Relaxed point defects in Cd2ZnTe2Se (Cmc21)

Each is one defect in a periodic cell, named by the atoms that it adds and removes. Nearby atoms may have rearranged, and its site needn't be the most stable one. Unless it was free, the lattice is the bulk crystal's, which may come from another functional.

One Cd vacancy (Cd23Se12Te24Zn12), relaxed in r2SCAN:
71
Lattice="13.368 0 0 13.368 0 14.3889 -6.684 -11.4537 -7.1944" pbc="T T T"
Zn 6.579 -8.666 -3.88
Cd -2.181 -9.188 -3.634
Cd 2.05 -9.009 -3.613
Te -2.065 -6.394 -2.928
Te 2.086 -6.271 -2.871
Te 4.555 -10.067 -2.848
Te 8.648 -9.977 -2.719
Se 6.65 -6.507 -2.653
Se -0.011 -10.393 -2.635
Zn 12.921 -2.957 -0.377
Zn 0.002 -10.381 -0.151
Zn 6.669 -6.499 -0.173
Cd 11.307 -6.38 -0.074
Cd 2.133 -6.296 -0.051
Cd 4.578 -10.075 -0.019
Cd 8.958 -2.521 -0.011
Cd 8.759 -10.062 0.092
Cd 4.683 -2.394 0.063
Te 8.835 -5.242 0.744
Te 2.073 -9.004 0.767
Te 11.3 -9.044 0.821
Te 4.582 -5.13 0.768
Te 11.381 -1.271 0.792
Te 2.62 -0.564 0.762
Se 13.388 -4.924 0.917
Se 6.642 -8.696 0.953
Se 6.885 -1.226 0.999
Zn 6.729 -8.766 3.436
Zn 13.379 -4.882 3.447
Zn 6.758 -1.156 3.477
Cd 15.411 -9.027 3.605
Cd 4.596 -5.178 3.604
Cd 8.783 -5.226 3.587
Cd 11.328 -1.353 3.645
Cd 15.614 -1.162 3.563
Cd 11.131 -9.159 3.662
Te 11.311 -6.322 4.319
Te 15.451 -6.276 4.322
Te 4.563 -10.057 4.359
Te 4.633 -2.451 4.382
Te 8.849 -2.502 4.391
Se 6.674 -6.537 4.544
Se 13.506 -2.647 4.475
Se 13.334 -10.384 4.587
Te 8.681 -10.028 4.609
Zn 6.614 -6.659 7.04
Cd 11.182 -5.756 7.019
Zn 13.447 -2.648 6.984
Zn 13.269 -10.516 7.092
Cd 15.456 -6.312 7.149
Cd 17.943 -9.931 7.194
Cd 8.788 -2.471 7.225
Cd 17.968 -2.462 7.211
Te 15.307 -9.024 7.946
Te 17.936 -5.197 7.938
Te 11.31 -1.364 7.924
Te 10.868 -9.687 7.952
Te 8.679 -5.206 8.004
Te 15.488 -1.347 8.011
Se 20.112 -8.807 8.106
Se 13.391 -4.883 8.107
Se 20.07 -1.121 8.176
Zn 13.354 -4.947 10.608
Zn 20.042 -1.128 10.675
Cd 22.169 -5.209 10.848
Cd 17.949 -5.14 10.763
Cd 11.273 -1.308 10.759
Cd 15.51 -1.167 10.852
Te 22.179 -2.467 11.554
Te 17.946 -2.445 11.599
Se 13.374 -2.717 11.676
